Relaxed structures from a DFT study of these cases:
- an inhibitor layer of hexafluoroacetylacetone (enol) (bound by Hhfac + NH2* → C5HO2F6* + NH3) on amorphous Si3N4 with 4.3 NH2 and 4.3 NH per nm²
- a full inhibitor layer of hexafluoroacetylacetone (enol) (bound by Hhfac + NH2* → C5HO2F6* + NH3) on amorphous Si3N4 with 4.3 NH2 and 4.3 NH per nm²

They can include metastable forms and reference structures, such as a clean host or a free molecule. Learned potentials proposed many of the starting structures, and made any amorphous part.

A slab (H28N46Si31), relaxed in r2SCAN+rVV10 with the first 39 atoms held:
105
Lattice="10.7284 0 0 0.5929 10.8538 0 0 0 30" pbc="T T F"
H 2.188 4.547 6
H 5.754 2.33 6.18
H 10.494 4.261 6.169
H 3.997 7.335 6.398
H 6.981 8.052 6.417
H 3.483 2.948 6.589
H 6.258 10.457 6.727
H 5.228 4.859 6.786
Si 1.007 4.577 6.898
H 1.956 8.568 7.009
H 10.335 1.802 7.178
N 3.734 6.919 7.282
Si 5.192 1.868 7.478
N 3.711 2.662 7.536
N 8.811 6.255 7.483
H 2.967 10.382 7.474
N 5.474 0.144 7.553
H 8.732 0.884 7.606
H 11.187 8.916 7.608
N 0.959 6.191 7.706
Si 7.428 7.49 7.714
N 8.138 0.096 7.828
Si 4.791 5.75 7.882
Si 2.231 7.385 7.867
N 10.335 8.554 8.019
N 1.193 3.546 8.275
Si 10.277 6.88 8.401
N 3.258 10.443 8.433
Si 10.619 2.415 8.501
N 6.178 6.616 8.522
Si 6.697 0.455 8.707
N 6.376 2.136 8.839
Si 2.889 3.427 8.774
Si 9.291 9.658 8.783
Si 8.696 4.95 8.914
N 7.897 8.588 8.904
N 9.094 3.269 8.985
N 3.942 4.813 9.137
N 2.371 7.853 9.543
Si 2.261 0.795 9.617
N 0.538 1.134 9.557
Si 3.487 9.26 9.627
Si 7.498 3.029 9.837
N 9.798 5.968 9.785
N 7.274 4.739 9.891
N 3.066 2.267 10.008
N 4.98 8.624 9.998
Si 6.639 8.917 10.039
Si 6.424 6.198 10.215
N 7.101 10.531 10.344
N 9.645 10.521 10.316
Si 3.917 5.095 10.824
N 3.432 10.558 10.805
Si 10.526 0.268 10.896
Si 1.965 7.064 11.102
N 7.037 7.588 11.097
N 5.012 6.282 11.247
N 2.292 5.34 11.271
Si 10.035 5.745 11.442
N 7.791 2.458 11.457
Si 8.424 10.34 11.51
Si 3.646 2.452 11.635
N 4.628 3.793 11.604
Si 4.703 7.942 11.613
N 0.966 9.681 11.609
N 10.526 4.114 11.799
N 11.11 7.051 11.763
N 3.036 7.989 12.145
N 4.742 1.272 12.246
N 10.486 1.358 12.265
Si 9.441 2.777 12.275
Si 4.384 10.705 12.259
Si 1.441 4.257 12.396
Si 10.637 8.577 12.421
N 8.958 8.864 12.374
Si 6.454 1.779 12.538
H 5.102 4.014 12.475
N 8.722 6.018 12.505
Si 7.921 7.506 12.54
N 2.224 2.706 12.619
N 5.269 9.276 12.582
Si 2.148 9.367 12.836
N 7.385 0.391 12.9
Si 1.266 1.389 13.242
H 8.604 5.331 13.242
N 2.953 10.828 13.309
H 5.759 9.112 13.454
H 7.841 10.669 13.717
N 6.213 2.898 13.813
N 9.047 3.229 13.908
N 0.861 8.815 13.874
N 1.371 4.943 13.982
H 1.276 5.949 14.024
N 7.046 7.633 14.039
H 6.997 3.425 14.173
H 6.447 6.852 14.28
H 9.894 3.566 14.364
H 8.705 2.457 14.468
H 5.478 2.73 14.482
H 2.076 4.631 14.632
H 0.959 8.151 14.628
N 0.746 1.728 14.849
H 7.64 7.834 14.833
H 10.704 1.142 15.143
H 1.484 1.636 15.536

A slab (C5F6H27N45O2Si31), relaxed in r2SCAN+rVV10 with the first 39 atoms held:
116
Lattice="10.7284 0 0 0.5929 10.8538 0 0 0 30" pbc="T T F"
H 2.188 4.547 6
H 5.754 2.33 6.18
H 10.494 4.261 6.169
H 3.997 7.335 6.398
H 6.981 8.052 6.417
H 3.483 2.948 6.589
H 6.258 10.457 6.727
H 5.228 4.859 6.786
Si 1.007 4.577 6.898
H 1.956 8.568 7.009
H 10.335 1.802 7.178
N 3.734 6.919 7.282
Si 5.192 1.868 7.478
N 3.711 2.662 7.536
N 8.811 6.255 7.483
H 2.967 10.382 7.474
N 5.474 0.144 7.553
H 8.732 0.884 7.606
H 11.187 8.916 7.608
N 0.959 6.191 7.706
Si 7.428 7.49 7.714
N 8.138 0.096 7.828
Si 4.791 5.75 7.882
Si 2.231 7.385 7.867
N 10.335 8.554 8.019
N 1.193 3.546 8.275
Si 10.277 6.88 8.401
N 3.258 10.443 8.433
Si 10.619 2.415 8.501
N 6.178 6.616 8.522
Si 6.697 0.455 8.707
N 6.376 2.136 8.839
Si 2.889 3.427 8.774
Si 9.291 9.658 8.783
Si 8.696 4.95 8.914
N 7.897 8.588 8.904
N 9.094 3.269 8.985
N 3.942 4.813 9.137
N 2.371 7.853 9.543
Si 2.264 0.795 9.615
N 0.54 1.132 9.555
Si 3.486 9.26 9.629
Si 7.499 3.028 9.84
N 9.796 5.97 9.785
N 7.274 4.74 9.89
N 3.077 2.261 9.998
N 4.981 8.629 10.002
Si 6.641 8.917 10.041
Si 6.426 6.199 10.217
N 7.102 10.531 10.346
N 9.642 10.515 10.317
Si 3.918 5.096 10.825
N 3.425 10.559 10.81
Si 10.524 0.258 10.886
Si 1.96 7.063 11.103
N 7.037 7.59 11.1
N 5.012 6.284 11.244
N 2.291 5.341 11.273
Si 10.026 5.746 11.441
N 7.798 2.461 11.46
Si 8.421 10.337 11.516
Si 3.661 2.45 11.622
N 4.627 3.798 11.609
Si 4.707 7.942 11.617
N 0.961 9.675 11.609
N 10.517 4.115 11.792
N 11.106 7.048 11.771
N 3.036 7.987 12.141
N 4.747 1.271 12.237
N 10.494 1.356 12.255
Si 9.437 2.776 12.276
Si 4.392 10.708 12.257
Si 1.433 4.251 12.378
Si 10.633 8.574 12.431
N 8.956 8.862 12.382
H 5.104 4.005 12.483
N 8.71 6.011 12.5
Si 6.461 1.783 12.559
N 2.208 2.696 12.565
Si 7.916 7.505 12.551
N 5.26 9.276 12.59
Si 2.146 9.355 12.827
N 7.391 0.392 12.899
Si 1.29 1.377 13.162
H 8.592 5.329 13.24
N 2.936 10.831 13.308
H 5.727 9.106 13.474
N 6.208 2.895 13.825
H 7.908 10.708 13.75
N 9.079 3.212 13.917
N 0.87 8.813 13.877
N 1.369 4.83 14.003
N 7.045 7.614 14.043
H 1.195 5.816 14.142
H 6.995 3.394 14.213
H 9.894 3.644 14.347
H 6.555 6.786 14.357
H 8.786 2.444 14.51
H 5.445 2.73 14.47
H 2.116 4.512 14.607
H 0.97 8.153 14.634
O 0.77 1.682 14.746
H 7.565 8.004 14.818
O 3.575 2.161 15.32
F 5.786 10.634 15.41
F 9.441 0.21 15.583
C 0.931 1.003 15.851
C 3.375 1.176 16.006
C 4.638 0.404 16.472
C 10.325 0.64 16.49
C 2.098 0.673 16.451
F 5.552 1.243 16.967
F 9.794 1.74 17.066
H 2.066 0.016 17.307
F 4.979 10.324 17.4
F 11.038 10.557 17.437
